Relaxed structures: amorphous SiO2/HfO2 with an oxide layer of 75% Zr and 25% Ba

Each slab has the added oxide between SiO2 below and HfO2 above. Learned potentials melted, quenched and relaxed it. DFT then relaxed only its middle, for up to 12 steps.

A slab (Ba2Hf24O110Si24Zr6), relaxed in r2SCAN:
166
Lattice="10.5 0 0 0 10.5 0 0 0 29" pbc="T T F"
O 0.204 5.249 5.055
O 2.096 7.242 5.188
O 9.776 2.42 5.31
O 10 7.893 5.41
O 7.37 8.236 5.393
O 7.091 1.838 5.455
O 4.869 7.239 5.524
O 8.949 10.359 5.519
Si 0.604 6.722 5.676
Si 8.625 1.405 5.941
Si 10.411 3.842 5.892
Si 3.409 7.758 6.033
Si 8.78 8.806 5.992
O 4.255 3.054 6.06
O 3.461 9.398 6.057
Si 6.324 7.329 6.246
Si 5.748 2.313 6.343
O 7.015 5.874 6.435
O 1.421 3.504 6.475
O 9.135 4.276 6.804
O 5.224 0.851 6.864
Si 2.862 2.906 6.981
Si 3.783 0.12 7.088
O 2.651 1.291 7.051
O 6.499 3.457 7.215
Si 7.624 4.631 7.259
O 0.657 6.54 7.293
O 3.221 7.095 7.511
O 8.755 1.414 7.585
O 8.639 8.682 7.64
O 6.136 8.044 7.709
Si 1.826 6.92 8.334
O 3.176 3.6 8.44
O 3.758 9.966 8.55
Si 7.291 8.768 8.6
O 7.843 4.937 8.823
O 7.026 10.352 8.847
Si 8.161 1.053 9.028
O 1.776 8.288 9.227
O 1.669 5.614 9.293
O 7.616 2.383 9.736
Si 2.917 4.621 9.694
Si 3.075 9.115 9.758
O 4.035 5.784 9.875
O 9.324 0.51 9.993
Si 7.151 3.966 9.987
O 5.599 3.828 10.104
O 7.568 8.127 10.054
O 4.159 8.234 10.562
Ba 4.624 1.761 10.659
O 2.618 10.325 10.732
O 2.653 3.64 10.898
Si 4.311 6.701 11.16
O 7.765 4.52 11.41
Si 9.479 0.326 11.599
Si 7.9 8.326 11.649
O 5.798 6.403 11.694
O 0.519 0.721 11.908
O 9.214 9.258 11.873
Si 2.008 0.172 12.195
Si 7.095 5.68 12.356
O 3.253 6.461 12.363
O 8.191 6.9 12.357
O 6.666 9.098 12.355
O 8.653 1.387 12.484
Ba 0.787 3.399 12.483
O 2.78 1.423 12.839
O 2.028 9.374 13.12
O 5.243 0.473 13.367
O 3.569 3.807 13.807
O 6.738 5.121 13.812
Si 6.296 9.795 13.786
Zr 2.991 5.734 14.197
Zr 4.211 1.933 14.351
Zr 8.258 1.743 14.462
O 9.59 3.324 14.454
O 7.598 10.38 14.538
O 6.438 2.53 14.646
O 1.145 5.243 14.796
O 5.644 8.754 14.832
O 0.391 0.431 15.082
Zr 1.965 9.452 15.053
O 3.144 7.764 15.19
O 0.506 8.154 15.372
Zr 6.109 4.386 15.588
O 4.422 5.603 15.607
O 3.128 0.768 15.738
Hf 10.249 4.44 15.951
O 4.459 2.954 16.166
Zr 4.987 7.5 16.194
O 1.03 2.743 16.328
O 6.661 6.259 16.326
Si 0.182 1.306 16.398
O 9.074 1.589 16.606
O 8.116 4.023 16.635
O 9.394 6.276 16.581
Si 10.13 7.735 16.625
O 9.027 8.874 16.932
Hf 2.974 2.354 17.255
O 0.988 0.702 17.711
O 0.695 4.694 17.921
O 3.708 7.358 17.88
O 0.734 7.581 17.912
O 6.171 8.109 17.947
O 6.135 4.176 17.967
Hf 7.615 5.922 18.044
O 6.827 0.753 18.18
Hf 7.753 2.682 18.212
O 3.309 4.249 18.26
Hf 7.742 9.384 18.348
Hf 2.335 6 18.504
O 3.934 1.786 18.849
O 8.567 4.495 19.143
O 8.565 7.407 19.093
O 9.409 2.2 19.26
O 9.339 9.841 19.512
Hf 0.335 0.735 19.627
Hf 10.431 4.06 19.645
Hf 4.976 4.351 19.594
Hf 4.904 7.828 19.596
O 4.083 9.59 19.621
Hf 5.313 0.643 19.66
Hf 10.369 8.004 19.71
O 6.279 5.983 19.846
O 3.711 6.052 20.017
O 1.267 2.54 20.121
O 6.348 2.608 20.059
O 0.949 6.052 20.1
O 6.582 9.433 20.144
O 1.244 9.479 20.159
O 0.021 0.771 21.762
O 5.269 0.769 21.763
O 0.02 4.269 21.759
O 5.269 4.27 21.764
O 0.019 7.775 21.761
O 5.27 7.769 21.76
O 2.549 0.774 21.956
O 7.799 0.767 21.961
O 2.548 4.273 21.958
O 7.796 4.266 21.958
O 2.547 7.775 21.953
O 7.798 7.771 21.959
Hf 1.434 2.523 22.244
Hf 6.683 2.517 22.247
Hf 1.434 6.024 22.241
Hf 6.684 6.018 22.246
Hf 1.431 9.524 22.242
Hf 6.683 9.519 22.247
Hf 4.017 0.771 23.347
Hf 9.271 0.768 23.349
Hf 4.02 4.271 23.349
Hf 9.271 4.268 23.345
Hf 4.017 7.772 23.344
Hf 9.27 7.771 23.347
O 0.065 2.522 23.717
O 5.314 2.519 23.721
O 0.066 6.023 23.714
O 5.316 6.023 23.72
O 0.062 9.524 23.717
O 5.308 9.519 23.715
O 2.872 2.523 23.773
O 8.124 2.52 23.774
O 2.874 6.024 23.768
O 8.126 6.018 23.77
O 2.867 9.523 23.772
O 8.119 9.52 23.78

A slab (Ba2Hf24O110Si24Zr6), relaxed in r2SCAN:
166
Lattice="10.5 0 0 0 10.5 0 0 0 29" pbc="T T F"
O 7.592 0.254 5.117
O 5.003 0.852 5.108
O 8.409 8.034 5.123
O 10.147 10.115 5.343
O 2.281 0.068 5.394
O 7.334 5.437 5.495
O 4.732 4.597 5.557
Si 8.635 9.6 5.645
O 6.743 2.852 5.663
Si 6.46 1.243 5.778
O 2.041 4.934 5.831
Si 3.574 0.929 5.906
O 3.147 2.494 5.861
O 9.927 5.965 5.928
Si 8.407 6.592 5.953
Si 6.264 4.363 6.113
Si 3.355 4.049 6.246
Si 0.918 10.482 6.292
Si 0.693 5.272 6.699
O 0.814 1.424 7.014
O 8.428 9.501 7.254
O 3.861 0.274 7.382
O 6.341 0.931 7.37
O 0.218 3.897 7.364
O 7.872 6.981 7.445
O 0.94 9.397 7.496
O 5.873 8.886 7.561
O 6.105 4.55 7.745
O 3.555 4.084 7.872
O 1.153 6.205 7.926
Si 7.405 8.448 7.95
Si 5.293 10.36 8.023
Si 0.314 2.493 8.105
O 9.287 2.164 8.498
Si 4.897 4.13 8.785
Si 0.828 9.555 9.102
O 1.212 2.321 9.452
O 5.311 2.704 9.469
Si 0.962 6.516 9.53
O 7.552 8.595 9.522
O 2.328 10.003 9.608
O 10.062 10.443 9.595
O 4.978 0.123 9.671
O 0.573 8.088 9.674
Si 9.095 1.26 9.824
O 4.801 5.356 9.823
O 7.486 1.088 9.941
O 4.19 8.098 9.972
O 2.404 6.237 10.18
Si 5.992 1.504 10.364
Si 3.686 9.576 10.361
Si 3.93 6.541 10.504
O 10.419 5.961 10.641
O 9.725 2.047 11.095
Si 0.872 2.244 11.094
Si 7.277 8.521 11.135
O 6.549 7.079 11.363
O 1.539 3.543 11.688
O 6.404 9.721 11.672
O 8.742 8.371 11.85
O 1.399 0.916 11.915
O 5.802 1.897 11.871
O 3.458 9.863 11.919
O 4.167 6.481 12.095
Zr 10.243 7.244 12.231
O 1.068 8.756 12.445
Si 5.698 6.664 12.687
Si 1.945 10.088 12.682
O 3.863 3.408 13.236
O 6.292 5.239 13.174
Zr 5.703 3.344 13.323
Zr 2.022 4.161 13.57
O 9.484 6.175 13.775
O 0.062 3.721 13.856
O 5.778 7.706 13.884
Ba 5.29 10.179 13.892
O 1.936 6.05 14.214
O 2.359 10.273 14.228
O 6.192 1.997 14.678
Si 9.724 4.792 14.665
O 8.275 4.18 15.099
O 2.274 3.435 15.42
Ba 7.196 6.544 15.598
O 0.684 8.256 15.859
O 5.728 4.417 16.146
O 10.406 5.251 16.097
Hf 1.761 6.648 16.104
Zr 7.292 2.729 16.162
Zr 1.944 9.823 16.237
O 8.37 1.105 16.317
O 0.625 1.202 16.251
O 3.26 8.189 16.325
Si 1.802 2.333 16.46
O 3.065 1.26 16.64
O 1.088 3.229 17.689
O 3.173 6.011 17.743
Hf 9.629 0.941 17.815
O 6.108 2.45 17.825
Hf 4.806 4.658 17.847
O 8.732 3.081 17.94
O 5.785 6.588 17.861
O 0.511 9.791 17.923
O 5.638 9.9 17.897
O 8.611 6.417 18.033
O 0.701 6.547 18.019
O 8.526 9.666 18.081
Hf 9.962 4.734 18.202
Zr 4.501 8.183 18.218
O 3.097 9.878 18.196
O 3.644 3.028 18.291
Hf 4.494 1.126 18.36
Hf 9.874 8.12 18.5
O 0.753 1.323 19.444
O 6.114 4.586 19.42
Hf 7.297 2.838 19.542
Hf 7.168 6.4 19.53
Hf 7.092 9.91 19.532
Hf 2.05 3.013 19.562
Hf 2.062 6.332 19.584
Hf 1.729 10.078 19.64
O 0.759 4.653 19.741
O 6.061 8.167 19.749
O 8.546 1.135 19.811
O 5.972 1.116 19.87
O 3.409 7.922 19.91
O 0.806 8.211 19.907
O 3.256 1.149 20.024
O 8.585 4.655 19.977
O 3.296 4.737 20.078
O 8.582 8.065 20.06
O 2.179 2.89 21.663
O 7.428 2.894 21.674
O 2.176 6.394 21.667
O 7.424 6.396 21.68
O 2.175 9.885 21.663
O 7.422 9.889 21.676
O 4.708 2.889 21.864
O 9.955 2.892 21.868
O 4.706 6.39 21.861
O 9.953 6.391 21.868
O 4.704 9.887 21.869
O 9.951 9.887 21.872
Hf 3.594 1.138 22.146
Hf 3.592 4.639 22.146
Hf 3.589 8.138 22.149
Hf 8.843 1.139 22.158
Hf 8.84 4.64 22.161
Hf 8.836 8.139 22.163
Hf 0.933 2.888 23.252
Hf 6.178 2.888 23.258
Hf 0.927 6.388 23.254
Hf 6.172 6.389 23.261
Hf 0.931 9.885 23.253
Hf 6.176 9.887 23.261
O 2.226 1.136 23.617
O 7.473 1.141 23.629
O 2.226 4.635 23.62
O 7.472 4.636 23.635
O 2.226 8.141 23.627
O 7.472 8.143 23.641
O 5.03 1.14 23.68
O 10.286 1.139 23.681
O 5.029 4.641 23.678
O 10.285 4.641 23.682
O 5.029 8.135 23.68
O 10.283 8.136 23.685

A slab (Ba2Hf24O110Si24Zr6), relaxed in r2SCAN:
166
Lattice="10.5 0 0 0 10.5 0 0 0 29" pbc="T T F"
O 1.678 7.81 5.084
O 2.26 10.498 5.317
O 1.025 2.388 5.527
O 9.948 6.637 5.549
O 1.518 5.007 5.582
O 4.038 8.484 5.736
Si 2.509 8.99 5.842
O 7.526 5.428 5.855
Si 1.042 6.544 5.865
Si 2.102 1.363 6.192
O 3.497 2.172 6.182
O 5.216 6.1 6.217
O 5.687 0.768 6.342
O 5.747 3.474 6.257
Si 0.705 3.779 6.301
O 9.637 4.157 6.275
Si 9.001 5.64 6.404
Si 6.244 4.941 6.702
Si 4.938 7.596 6.745
Si 4.978 2.168 6.796
O 6.199 8.6 7.017
O 2.074 9.091 7.395
O 1.365 6.654 7.465
Si 6.011 10.142 7.483
O 1.629 1.094 7.74
O 0.963 3.523 7.904
O 8.922 6.267 7.895
O 4.189 7.248 8.113
O 7.383 0.137 8.151
O 9.574 1.588 8.2
O 6.573 4.87 8.309
O 4.911 2.234 8.439
Si 1.471 7.997 8.39
Si 0.591 2.062 8.544
O 4.709 10.22 8.509
O 10.448 8.305 8.817
Si 8.236 1.189 9.019
Si 9.358 7.149 9.209
O 7.432 2.534 9.299
Si 4.584 0.989 9.525
Si 6.838 3.985 9.638
Si 3.768 7.077 9.647
O 3.508 5.487 9.7
O 2.342 7.847 9.736
O 8.249 8.155 9.963
O 0.85 1.873 10.08
O 8.656 0.336 10.331
O 3.172 0.916 10.311
O 9.924 6.189 10.376
O 5.482 3.914 10.536
O 7.921 4.649 10.617
O 5.66 0.916 10.727
Si 3.997 4.522 10.87
O 4.782 7.46 10.855
Si 2.163 1.971 11.011
O 2.914 3.382 10.951
Si 8.586 9.381 10.952
O 10.435 3.806 11.425
Si 9.354 5.003 11.359
O 4.172 5.372 12.249
Si 5.539 0.862 12.388
Si 4.669 6.949 12.447
O 1.506 1.858 12.48
O 8.857 9.325 12.455
Si 0.274 2.929 12.813
O 4.957 9.91 12.796
O 6.99 1.215 12.934
O 8.933 5.313 12.865
O 4.511 1.97 12.993
O 3.511 7.855 13.147
Ba 6.471 3.961 13.198
O 9.404 2.259 13.293
O 6.029 6.879 13.311
O 0.8 3.963 13.924
Si 3.982 9.236 13.92
Zr 8.63 0.464 14.097
O 2.913 10.287 14.525
O 7.408 9.485 14.705
O 10.416 10.443 14.714
Zr 9.596 4.806 14.807
Zr 3.652 1.957 14.919
O 8.845 6.727 15.108
Zr 7.029 7.677 15.079
O 4.253 3.974 15.22
O 4.868 8.694 15.162
O 7.686 4.135 15.298
O 1.942 1.871 15.94
O 8.153 1.17 16.071
O 9.947 3.11 16.121
O 0.661 5.507 16.06
Hf 1.167 10.15 16.139
O 0.914 8.236 16.246
O 4.828 1.461 16.317
O 5.838 6.78 16.591
Zr 1.269 3.653 16.706
Hf 4.731 5.025 16.808
Hf 9.889 7.117 16.845
Zr 8.107 3.072 16.955
O 8.161 8.334 16.989
Hf 4.438 8.373 17.112
O 3.385 6.585 17.316
O 3.026 9.771 17.428
O 9.124 5.176 17.477
Hf 7.971 10.275 17.575
O 5.941 9.707 17.703
O 10.184 10.138 17.693
O 3.179 4.147 17.835
O 6.308 4.232 17.785
Hf 4.97 1.067 18.305
O 6.91 1.656 18.347
O 0.832 3.402 18.616
O 2.892 1.426 18.815
O 9.779 7.189 18.921
O 8.66 3.159 19.015
O 4.213 8.11 19.198
Hf 9.82 4.853 19.303
Hf 2.922 6.535 19.305
O 1.635 8.134 19.437
Ba 6.82 7.6 19.473
Hf 10.241 9.117 19.515
Hf 2.851 9.815 19.524
O 4.86 2.736 19.604
Hf 2.849 3.237 19.585
Hf 6.729 3.537 19.622
O 8.329 9.878 19.574
O 1.336 5.353 20.033
O 4.444 5.392 20.025
O 1.06 0.043 20.122
O 4.668 0.022 20.061
O 7.945 5.272 20.111
O 2.902 3.959 21.686
O 6.405 3.959 21.687
O 9.905 3.961 21.689
O 2.904 9.209 21.675
O 6.401 9.211 21.675
O 9.905 9.214 21.674
O 2.903 1.235 21.87
O 6.404 1.236 21.873
O 9.903 1.24 21.871
O 2.904 6.483 21.881
O 6.405 6.484 21.879
O 9.904 6.486 21.869
Hf 1.153 0.121 22.157
Hf 4.652 0.119 22.155
Hf 8.154 0.122 22.156
Hf 1.153 5.369 22.17
Hf 4.654 5.369 22.171
Hf 8.155 5.368 22.171
Hf 2.904 2.701 23.265
Hf 6.404 2.701 23.267
Hf 9.904 2.702 23.269
Hf 2.904 7.957 23.262
Hf 6.405 7.958 23.262
Hf 9.905 7.956 23.256
O 1.155 3.995 23.642
O 4.652 3.994 23.64
O 8.153 3.994 23.643
O 1.153 9.247 23.628
O 4.652 9.248 23.629
O 8.15 9.247 23.625
O 1.153 1.552 23.688
O 4.652 1.553 23.686
O 8.153 1.552 23.69
O 1.149 6.807 23.691
O 4.654 6.808 23.694
O 8.157 6.809 23.691

A slab (Ba2Hf24O110Si24Zr6), relaxed in r2SCAN:
166
Lattice="10.5 0 0 0 10.5 0 0 0 30" pbc="T T F"
O 5.72 2.302 5.539
O 0.426 2.668 5.474
O 3.056 2.138 5.596
O 8.345 2.953 5.627
O 6.562 4.777 6.105
Si 6.883 3.196 6.234
Si 9.728 3.36 6.335
Si 4.426 1.811 6.387
Si 1.737 2.535 6.43
O 4.343 6.039 6.429
O 10.031 4.957 6.46
O 3.531 8.483 6.508
O 1.696 6.511 6.608
O 4.562 0.267 6.764
Si 3.181 6.99 7.009
O 1.871 3.975 7.199
Si 5.746 5.693 7.154
Si 0.891 5.282 7.3
O 1.403 1.349 7.506
O 6.633 6.939 7.642
Si 4.098 9.515 7.63
O 4.299 2.592 7.81
O 6.863 2.815 7.829
O 9.836 2.84 7.889
O 9.449 0.381 8.364
Si 0.095 1.511 8.462
O 5.412 4.876 8.515
O 5.341 8.984 8.519
Si 5.512 3.273 8.629
O 3.284 7.019 8.644
O 10.327 8.289 8.559
O 7.892 8.933 8.691
O 0.522 5.616 8.838
Si 6.588 8.017 8.846
O 2.936 9.624 8.782
Si 9.317 9.449 9.091
Si 0.262 7.063 9.547
Si 2.91 8.229 9.693
O 0.593 1.799 10.002
O 5.545 2.823 10.158
O 6.486 7.146 10.208
O 1.512 7.735 10.32
O 9.556 6.813 10.575
O 9.351 9.694 10.682
O 3.938 8.395 10.903
Si 0.349 2.628 11.389
O 9.323 3.008 11.596
O 1.325 3.884 11.634
Si 6.36 6.361 11.607
Si 5.621 3.293 11.692
O 5.514 4.947 11.74
Si 9.249 6.614 12.144
O 7.783 5.942 12.223
Si 4.609 8.732 12.309
Si 9.543 9.547 12.266
O 5.289 10.244 12.25
O 2.876 0.555 12.378
O 4.435 2.524 12.515
O 6.866 2.698 12.47
O 2.604 6.01 12.502
O 0.647 9.587 12.519
O 5.672 7.479 12.597
O 0.565 1.679 12.774
Si 1.375 5.076 12.771
O 10.394 5.778 12.846
O 9.056 8.09 12.834
Si 4.36 0.938 12.94
O 8.756 0.143 13.132
Si 1.458 0.346 13.084
Zr 8.535 2.28 13.334
O 3.679 8.687 13.61
O 1.545 4.483 14.316
Ba 4.16 5.687 14.252
O 4.532 0.729 14.544
O 8.572 3.948 14.478
O 1.682 0.097 14.681
O 7.975 1.587 15.321
Zr 3.681 9.581 15.425
Ba 7.987 9.574 15.526
O 3.624 7.548 15.983
O 10.385 2.556 16.125
Zr 8.258 3.299 16.242
Zr 1.149 4.173 16.229
O 2.525 2.493 16.296
O 6.08 3.547 16.323
Hf 1.053 0.969 16.445
O 5.47 9.036 16.578
O 3.039 4.904 16.923
O 9.888 4.992 16.887
O 6.009 6.377 16.941
Zr 4.325 3.163 17.028
Si 4.882 7.538 17.002
O 2.736 10.342 17.049
O 9.974 10.368 16.954
O 4.735 1.723 18.464
O 4.221 7.147 18.474
O 1.052 1.383 18.561
O 7.997 1.434 18.63
O 7.99 4.087 18.564
O 1.156 4.076 18.67
O 1.061 6.615 18.684
O 8.19 6.64 18.665
O 7.943 9.409 18.734
O 4.65 4.318 18.791
Hf 6.493 5.515 18.774
Hf 9.851 5.445 18.893
Hf 9.733 0.116 18.968
Zr 2.758 5.505 18.985
O 1.042 9.415 18.97
O 4.579 9.69 19.012
Hf 2.726 0.1 19.083
Hf 6.34 0.224 19.153
Hf 1.067 2.764 20.212
Hf 8.072 2.804 20.218
O 6.225 6.912 20.224
Hf 8.082 8.011 20.241
Hf 4.623 2.882 20.301
Hf 1.041 7.956 20.308
Hf 4.525 8.127 20.309
O 2.87 1.687 20.37
O 9.827 1.651 20.398
O 2.851 6.889 20.532
O 9.816 6.88 20.504
O 6.296 1.636 20.567
O 9.797 4.165 20.594
O 2.834 4.188 20.68
O 6.381 4.187 20.666
O 9.7 9.404 20.698
O 2.803 9.402 20.772
O 6.367 9.415 20.757
O 1.064 3.021 22.39
O 4.566 3.021 22.387
O 8.074 3.018 22.39
O 1.063 8.272 22.379
O 4.565 8.273 22.38
O 8.069 8.268 22.382
O 1.063 0.299 22.574
O 4.568 0.299 22.576
O 8.067 0.296 22.571
O 1.062 5.546 22.582
O 4.563 5.545 22.583
O 8.066 5.545 22.582
Hf 2.811 4.431 22.873
Hf 6.314 4.433 22.874
Hf 9.814 4.428 22.877
Hf 2.813 9.684 22.86
Hf 6.316 9.682 22.863
Hf 9.815 9.678 22.86
Hf 1.064 1.764 23.969
Hf 4.567 1.768 23.969
Hf 8.067 1.761 23.969
Hf 1.062 7.02 23.966
Hf 4.562 7.021 23.966
Hf 8.065 7.018 23.968
O 2.816 3.058 24.344
O 6.314 3.059 24.343
O 2.811 8.312 24.332
O 6.31 8.313 24.338
O 9.814 8.31 24.338
O 2.814 0.617 24.388
O 6.319 0.617 24.392
O 9.813 0.612 24.39
O 9.815 3.055 24.352
O 2.811 5.871 24.396
O 6.314 5.873 24.396
O 9.812 5.869 24.399

A slab (Ba2Hf24O110Si24Zr6), relaxed in r2SCAN:
166
Lattice="10.5 0 0 0 10.5 0 0 0 30" pbc="T T F"
O 8.34 2.939 5.453
O 9.342 5.638 5.692
O 2.795 9.296 5.883
O 4.373 0.968 6.041
O 0.24 7.899 6.017
O 0.444 3.66 6.051
Si 9.357 4.074 6.139
O 2.63 5.498 6.157
O 7.881 7.636 6.414
O 5.598 9.187 6.463
O 5.832 3.13 6.582
Si 9.432 7.019 6.56
Si 4.148 9.952 6.589
O 2.979 3.093 6.658
Si 1.805 4.212 6.783
O 5.072 6.774 6.751
Si 1.552 8.604 6.756
Si 4.413 2.364 6.889
Si 7.42 2.819 6.861
Si 6.339 7.835 7.028
Si 3.541 6.37 7.206
O 8.438 3.956 7.537
O 2.469 7.542 7.621
O 0.802 9.751 7.62
O 7.462 1.465 7.795
O 9.897 6.681 8.1
O 1.189 4.68 8.24
O 3.784 10.035 8.181
O 4.423 2.023 8.478
O 3.766 5.393 8.481
O 6.7 7.83 8.605
O 9.77 1.144 8.845
Si 0.62 0.262 8.859
O 1.883 1.278 8.859
Si 3.447 0.871 9.043
Si 0.252 5.694 9.101
Si 8.202 1.289 9.249
O 9.844 4.701 10.028
Si 4.309 5.332 9.979
O 5.863 5.707 9.972
Si 6.734 7.069 10.028
O 7.491 2.47 10.088
O 1.042 6.678 10.157
O 0.275 9.809 10.173
O 8.169 10.497 10.256
O 8.193 6.524 10.417
O 4.046 3.818 10.46
O 3.799 1.076 10.638
O 3.571 6.464 10.857
Si 8.867 5.279 11.179
O 6.303 8.079 11.209
Si 9.457 9.915 11.169
Si 4.132 2.5 11.373
Si 2.05 6.428 11.406
Si 7.185 2.74 11.648
O 0.534 2.534 11.742
O 7.677 4.297 11.828
O 1.852 4.885 11.807
O 8.771 8.635 11.894
O 5.605 2.528 12.049
O 9.975 0.18 12.464
Si 1.602 3.456 12.462
O 9.652 5.602 12.543
Si 7.3 8.312 12.488
O 3.076 2.708 12.619
O 7.946 1.834 12.665
O 1.996 7.335 12.751
Zr 9.852 1.942 13.312
O 7.416 6.933 13.399
O 6.577 9.187 13.629
O 0.894 3.662 13.913
O 4.385 7.173 13.993
Zr 8.593 5.287 14.23
Si 2.794 7.26 14.178
O 8.645 3.303 14.684
Hf 6.077 7.636 14.922
Ba 4.705 2.127 15.138
O 2.276 5.998 15.076
O 2.461 8.609 15.072
O 10.374 1.48 15.187
O 6.875 5.676 15.375
O 9.92 5.743 15.608
Zr 1.148 4.507 15.682
O 2.464 3.088 16.073
O 4.867 9.419 16.112
O 2.81 0.422 16.208
Si 3.225 9.374 16.275
Zr 8.796 2.119 16.449
O 7.368 8.435 16.354
O 7.07 1.044 16.51
O 5.074 6.815 16.833
Zr 1.408 1.589 17.053
O 5.165 3.808 17.239
O 9.956 0.543 17.325
O 0.079 3.344 17.293
O 7.979 3.81 17.306
Hf 6.51 5.25 17.252
Ba 9.807 7.816 17.285
Hf 6.512 9.85 17.354
O 2.815 8.668 17.704
Hf 4.097 7.274 18.461
O 2.814 2.495 18.632
O 2.887 5.534 18.648
O 7.986 5.819 18.667
O 8.08 9.46 18.73
Hf 9.466 4.22 18.847
O 1.363 0.563 18.872
O 8.779 2.123 19.042
Zr 4.165 3.883 18.981
O 0.151 5.887 18.995
O 5.485 8.664 19.026
O 5.386 5.834 19.226
Hf 9.743 0.183 19.328
O 6.119 0.64 19.512
O 0.113 8.837 19.548
O 5.835 3.588 20.143
O 0.531 3.69 20.159
Hf 1.632 5.52 20.242
Hf 7.17 2.101 20.273
Hf 6.888 9.309 20.341
Hf 1.776 2.039 20.383
Hf 6.992 5.635 20.393
Hf 1.782 9.449 20.35
O 2.713 7.516 20.546
O 8.311 4.096 20.746
O 3.001 3.966 20.838
O 7.722 7.481 20.84
O 8.224 0.353 20.902
O 3.089 0.472 20.895
O 0.407 0.57 20.994
O 1.771 2.224 22.483
O 7.022 2.224 22.473
O 1.772 5.723 22.484
O 7.023 5.723 22.473
O 1.771 9.226 22.484
O 7.022 9.225 22.474
O 4.297 2.219 22.678
O 9.549 2.221 22.673
O 4.297 5.718 22.676
O 9.55 5.721 22.671
O 4.296 9.219 22.678
O 9.548 9.219 22.674
Hf 3.183 0.47 22.97
Hf 8.436 0.47 22.958
Hf 3.183 3.969 22.969
Hf 8.436 3.97 22.958
Hf 3.185 7.469 22.968
Hf 8.436 7.469 22.957
Hf 0.518 2.219 24.066
Hf 5.773 2.219 24.06
Hf 0.518 5.719 24.065
Hf 5.772 5.718 24.059
Hf 0.519 9.219 24.066
Hf 5.773 9.218 24.06
O 1.813 0.473 24.442
O 7.066 0.472 24.43
O 1.813 3.97 24.441
O 7.065 3.971 24.428
O 1.813 7.472 24.44
O 7.065 7.471 24.427
O 4.626 0.469 24.491
O 9.872 0.469 24.486
O 4.625 3.969 24.491
O 9.872 3.971 24.487
O 4.625 7.468 24.491
O 9.871 7.468 24.488
